Relaxed structures: Fm-3m Pd(100) on I41/amd ThSiO4(110)

13 cells of Pd(100) on 3 of ThSiO4(110), with [01-3] along [1-1-1]; the film is strained by +1.2% and −4.2% in the plane and +2.5% along its normal. The learned potential PET-MAD placed the film on the substrate, for up to three pairs of terminations. DFT then relaxed up to 6 Å on each side of the interface, with the rest of the substrate held and the rest of the film rigid, and the same atoms of each slab alone.

The interface (O96Pd78Si24Th24), relaxed in r2SCAN+rVV10:
222
Lattice="5.9497 0 0 -1.7952 16.0812 0 0 0 44.8" pbc="T T F"
O 4.579 1.268 6.865
O 4.744 4.093 6.856
O 1.997 6.628 6.865
O 2.163 9.453 6.856
O -0.585 11.988 6.865
O -0.419 14.813 6.856
Si 4.659 2.683 7.669
Si 2.077 8.043 7.669
Si -0.504 13.404 7.669
Th 2.976 -0.001 7.825
Th 0.395 5.359 7.825
Th 3.763 10.719 7.825
O 3.292 2.389 8.608
O 0.073 2.984 8.612
O 0.711 7.75 8.608
O 3.441 8.345 8.612
O 4.079 13.11 8.608
O 0.86 13.705 8.612
O 1.335 0.383 9.391
O 2.029 4.983 9.398
O 4.703 5.743 9.391
O -0.552 10.343 9.398
O 2.121 11.104 9.391
O 2.816 15.703 9.398
Si 0 0.002 10.27
Th 1.686 2.683 10.264
Si 3.368 5.363 10.27
Th -0.896 8.043 10.264
Si 0.787 10.723 10.27
Th 2.472 13.403 10.264
O 5.761 1.354 11.159
O 3.56 4.014 11.163
O 3.18 6.714 11.159
O 0.978 9.374 11.163
O 0.598 12.075 11.159
O -1.603 14.735 11.163
O 2.783 1.359 11.889
O 0.583 4.004 11.886
O 0.201 6.719 11.889
O 3.951 9.364 11.886
O 3.569 12.079 11.889
O 1.37 14.725 11.886
Si 2.975 0 12.771
Th 4.659 2.68 12.771
Si 0.393 5.36 12.771
Th 2.077 8.041 12.771
Si 3.761 10.721 12.771
Th -0.504 13.401 12.771
O 4.285 0.41 13.662
O 5.033 4.95 13.662
O 1.703 5.77 13.662
O 2.451 10.311 13.662
O -0.878 11.131 13.662
O -0.131 15.671 13.662
O 0.374 2.27 14.398
O 2.994 3.09 14.398
O 3.742 7.631 14.398
O 0.413 8.45 14.398
O 1.16 12.991 14.398
O 3.781 13.811 14.398
Th 0 0 15.29
Si 1.684 2.68 15.29
Th 3.368 5.36 15.29
Si -0.898 8.041 15.29
Th 0.786 10.721 15.29
Si 2.47 13.401 15.29
O 1.883 1.322 16.181
O 1.485 4.038 16.181
O -0.698 6.682 16.181
O 4.853 9.399 16.181
O 2.67 12.043 16.181
O 2.271 14.759 16.181
O 4.858 1.322 16.917
O 4.46 4.038 16.917
O 2.276 6.682 16.917
O 1.878 9.399 16.917
O -0.305 12.043 16.917
O -0.704 14.759 16.917
Th 2.975 0 17.809
Si 4.659 2.68 17.809
Th 0.393 5.36 17.809
Si 2.077 8.041 17.809
Th 3.761 10.721 17.809
Si -0.504 13.401 17.809
O 3.349 2.27 18.7
O 0.019 3.09 18.7
O 0.767 7.631 18.7
O 3.387 8.45 18.7
O 4.135 12.991 18.7
O 0.806 13.811 18.7
O 1.31 0.41 19.436
O 2.058 4.95 19.436
O 4.678 5.77 19.436
O -0.524 10.311 19.436
O 2.097 11.131 19.436
O 2.844 15.671 19.436
Si 0 0 20.328
Th 1.684 2.68 20.328
Si 3.368 5.36 20.328
Th -0.898 8.041 20.328
Si 0.786 10.721 20.328
Th 2.47 13.401 20.328
O 5.748 1.362 21.207
O 3.564 4.002 21.212
O 3.168 6.72 21.206
O 0.984 9.363 21.211
O 0.589 12.082 21.207
O -1.596 14.723 21.211
O 2.759 1.359 21.994
O 0.596 4.004 21.992
O 0.174 6.705 21.972
O 3.97 9.369 21.953
O 3.554 12.078 21.964
O 1.392 14.738 21.969
Th 4.652 2.682 22.848
Th 2.077 8.03 22.815
Th -0.495 13.409 22.823
Si 2.983 0.001 22.886
Si 0.378 5.36 22.889
Si 3.771 10.72 22.852
O 2.467 10.298 23.749
O -0.856 11.138 23.723
O 4.31 0.417 23.751
O 5.01 4.945 23.771
O 1.699 5.792 23.763
O -0.123 15.647 23.773
O 0.358 2.2 24.433
O 0.421 8.478 24.395
O 1.19 12.932 24.385
O 3.004 3.148 24.474
O 3.691 7.641 24.453
O 3.864 13.768 24.496
Si 1.661 2.688 25.315
Si 5.043 8.074 25.283
Th 0.795 10.713 25.325
Si 2.484 13.377 25.298
Th 3.334 5.374 25.413
Th -1.78 16.076 25.41
O 2.243 14.803 26.035
O 1.373 4.061 26.132
O -0.695 6.694 26.117
O 4.889 9.465 26.118
O 1.91 1.335 26.181
O 2.591 12.029 26.215
Pd 5.166 1.105 28.035
Pd 0.252 3.607 27.987
Pd 2.474 8.53 28.023
Pd 0.093 9.732 28.044
Pd 3.589 11.03 28.014
Pd 1.056 12.266 28.045
Pd 2.816 2.312 28.057
Pd 3.799 4.807 28.096
Pd 1.435 6.093 28.057
Pd 4.861 7.244 28.142
Pd -1.293 13.514 28.06
Pd 2.227 14.764 28.118
Pd -0.222 15.922 28.06
Pd 4.507 2.962 30.028
Pd 4.213 9.164 30.029
Pd 1.783 10.384 30.016
Pd -0.621 11.635 30.041
Pd 3.384 0.496 30.094
Pd 0.962 1.736 30.053
Pd 2.045 4.18 30.058
Pd -0.356 5.425 30.092
Pd 3.129 6.675 30.1
Pd 0.719 7.91 30.079
Pd 2.9 12.861 30.053
Pd 0.47 14.114 30.081
Pd 4.01 15.34 30.087
Pd 2.723 2.353 32.049
Pd 0.036 9.775 32.035
Pd 3.565 11.006 32.031
Pd 1.146 12.235 32.039
Pd 5.144 1.113 32.058
Pd 0.285 3.576 32.059
Pd 3.811 4.816 32.052
Pd 1.382 6.057 32.072
Pd 4.898 7.305 32.051
Pd 2.47 8.548 32.057
Pd -1.282 13.472 32.059
Pd 2.245 14.71 32.059
Pd -0.18 15.96 32.069
Pd 3.374 0.492 34.045
Pd 0.947 1.729 34.045
Pd 4.471 2.966 34.045
Pd 2.044 4.203 34.045
Pd -0.382 5.44 34.045
Pd 3.141 6.677 34.045
Pd 0.715 7.914 34.045
Pd 4.238 9.151 34.045
Pd 1.811 10.388 34.045
Pd -0.615 11.625 34.045
Pd 2.908 12.862 34.045
Pd 0.482 14.099 34.045
Pd 4.005 15.336 34.045
Pd 5.133 1.105 36.03
Pd 2.706 2.342 36.03
Pd 0.28 3.579 36.03
Pd 3.803 4.816 36.03
Pd 1.377 6.053 36.03
Pd 4.9 7.29 36.03
Pd 2.473 8.527 36.03
Pd 0.047 9.764 36.03
Pd 3.57 11.001 36.03
Pd 1.144 12.238 36.03
Pd -1.283 13.475 36.03
Pd 2.241 14.712 36.03
Pd -0.186 15.949 36.03
Pd 3.371 0.486 38.005
Pd 0.944 1.724 38.005
Pd 4.468 2.961 38.005
Pd 2.041 4.198 38.005
Pd -0.385 5.435 38.005
Pd 3.138 6.672 38.005
Pd 0.712 7.909 38.005
Pd 4.235 9.146 38.005
Pd 1.808 10.383 38.005
Pd -0.618 11.62 38.005
Pd 2.905 12.857 38.005
Pd 0.479 14.094 38.005
Pd 4.002 15.331 38.005

The strained slab of Fm-3m Pd(100) alone (Pd78), relaxed in r2SCAN+rVV10:
78
Lattice="5.9497 0 0 -1.7952 16.0812 0 0 0 23.04" pbc="T T F"
Pd 5.137 1.111 6.574
Pd 2.71 2.349 6.573
Pd 0.283 3.586 6.573
Pd 3.806 4.822 6.574
Pd 1.381 6.061 6.573
Pd 4.903 7.297 6.573
Pd 2.477 8.535 6.572
Pd 0.051 9.77 6.572
Pd 3.576 11.008 6.571
Pd 1.148 12.245 6.572
Pd -1.278 13.483 6.573
Pd 2.245 14.718 6.573
Pd -0.182 15.956 6.573
Pd 3.373 0.493 8.545
Pd 0.947 1.731 8.546
Pd 4.47 2.968 8.546
Pd 2.043 4.205 8.546
Pd -0.383 5.442 8.544
Pd 3.14 6.68 8.546
Pd 0.714 7.917 8.545
Pd 4.237 9.154 8.545
Pd 1.812 10.391 8.545
Pd -0.615 11.627 8.544
Pd 2.908 12.863 8.545
Pd 0.482 14.101 8.545
Pd 4.004 15.337 8.545
Pd 5.133 1.112 10.53
Pd 2.707 2.35 10.53
Pd 0.281 3.587 10.529
Pd 3.804 4.824 10.529
Pd 1.378 6.061 10.529
Pd 4.901 7.298 10.529
Pd 2.474 8.535 10.529
Pd 0.048 9.772 10.529
Pd 3.572 11.008 10.53
Pd 1.145 12.245 10.529
Pd -1.281 13.482 10.529
Pd 2.241 14.719 10.53
Pd -0.185 15.956 10.529
Pd 3.372 0.494 12.509
Pd 0.945 1.731 12.509
Pd 4.469 2.968 12.509
Pd 2.042 4.205 12.509
Pd -0.384 5.442 12.509
Pd 3.139 6.679 12.509
Pd 0.713 7.916 12.509
Pd 4.236 9.153 12.509
Pd 1.81 10.39 12.509
Pd -0.617 11.627 12.509
Pd 2.906 12.864 12.509
Pd 0.48 14.101 12.509
Pd 4.003 15.338 12.509
Pd 5.131 1.107 14.494
Pd 2.704 2.344 14.494
Pd 0.278 3.581 14.494
Pd 3.801 4.818 14.494
Pd 1.375 6.055 14.494
Pd 4.898 7.292 14.494
Pd 2.472 8.529 14.494
Pd 0.045 9.766 14.494
Pd 3.569 11.003 14.494
Pd 1.142 12.24 14.494
Pd -1.284 13.477 14.494
Pd 2.239 14.714 14.494
Pd -0.188 15.951 14.494
Pd 3.369 0.488 16.469
Pd 0.943 1.726 16.469
Pd 4.466 2.962 16.469
Pd 2.039 4.199 16.469
Pd -0.387 5.436 16.469
Pd 3.136 6.673 16.469
Pd 0.71 7.911 16.469
Pd 4.233 9.148 16.469
Pd 1.807 10.385 16.469
Pd -0.62 11.622 16.469
Pd 2.903 12.859 16.469
Pd 0.477 14.096 16.469
Pd 4 15.333 16.469
